Relaxed surfaces of Fe3CoNi6 (P21/m)

Miller indices refer to the conventional cell with roughly a = 6.7 Å, b = 4.1 Å, c = 8.7 Å, beta = 108.7°. A slab's termination, or an adsorbate's site, needn't be the most stable one. Unless it was free, the lattice is the bulk crystal's, which may come from another functional.

A (010) slab (6 Co, 18 Fe and 36 Ni atoms, net moment 90.9 μB), relaxed in r2SCAN:
60
Lattice="6.6331 0 0 -2.8205 8.1582 0 0 0 24.2429" pbc="T T F"
Fe 3.892 6.242 7.037
Ni 0.499 0.531 7.079
Ni 2.822 1.344 7.093
Ni 5.189 2.195 7.104
Fe 0.98 3.028 7.064
Ni 3.348 3.794 7.121
Ni 1.474 5.469 7.117
Ni -0.442 7.08 7.097
Fe 1.904 7.925 7.119
Co -0.926 4.604 7.151
Fe 1.882 0.214 9.082
Ni 4.214 1.095 9.09
Fe -0.101 1.892 9.054
Ni 2.341 2.67 9.077
Co 4.739 3.546 9.085
Ni 0.46 4.345 9.099
Fe 2.801 5.104 9.088
Ni -1.41 5.96 9.094
Ni 0.945 6.772 9.087
Ni 3.304 7.566 9.07
Ni 0.484 0.536 11.089
Ni 2.834 1.361 11.112
Ni 5.175 2.169 11.095
Fe 0.968 3.016 11.144
Ni 3.33 3.768 11.098
Co -0.948 4.591 11.128
Ni 1.423 5.461 11.107
Ni -0.428 7.044 11.11
Fe 1.914 7.911 11.109
Fe 3.878 6.236 11.163
Fe 1.899 0.248 13.134
Ni 4.24 1.115 13.133
Fe -0.065 1.922 13.08
Ni 2.39 2.697 13.136
Co 4.761 3.567 13.115
Ni 0.482 4.391 13.145
Fe 2.844 5.143 13.099
Ni -1.362 5.989 13.148
Ni 0.979 6.797 13.131
Ni 3.329 7.622 13.154
Ni 5.223 2.199 15.149
Ni 3.352 3.813 15.144
Ni 0.508 0.592 15.173
Ni 2.867 1.387 15.156
Fe 1.012 3.055 15.155
Co -0.926 4.612 15.158
Ni 1.471 5.488 15.166
Fe 3.914 6.267 15.189
Ni -0.401 7.063 15.153
Fe 1.931 7.944 15.161
Fe 1.909 0.233 17.124
Ni 4.255 1.078 17.146
Ni 2.339 2.689 17.126
Co 4.738 3.555 17.091
Ni 0.465 4.365 17.122
Ni -1.377 5.963 17.139
Fe -0.08 1.916 17.206
Fe 2.833 5.13 17.179
Ni 0.99 6.814 17.15
Ni 3.314 7.627 17.164
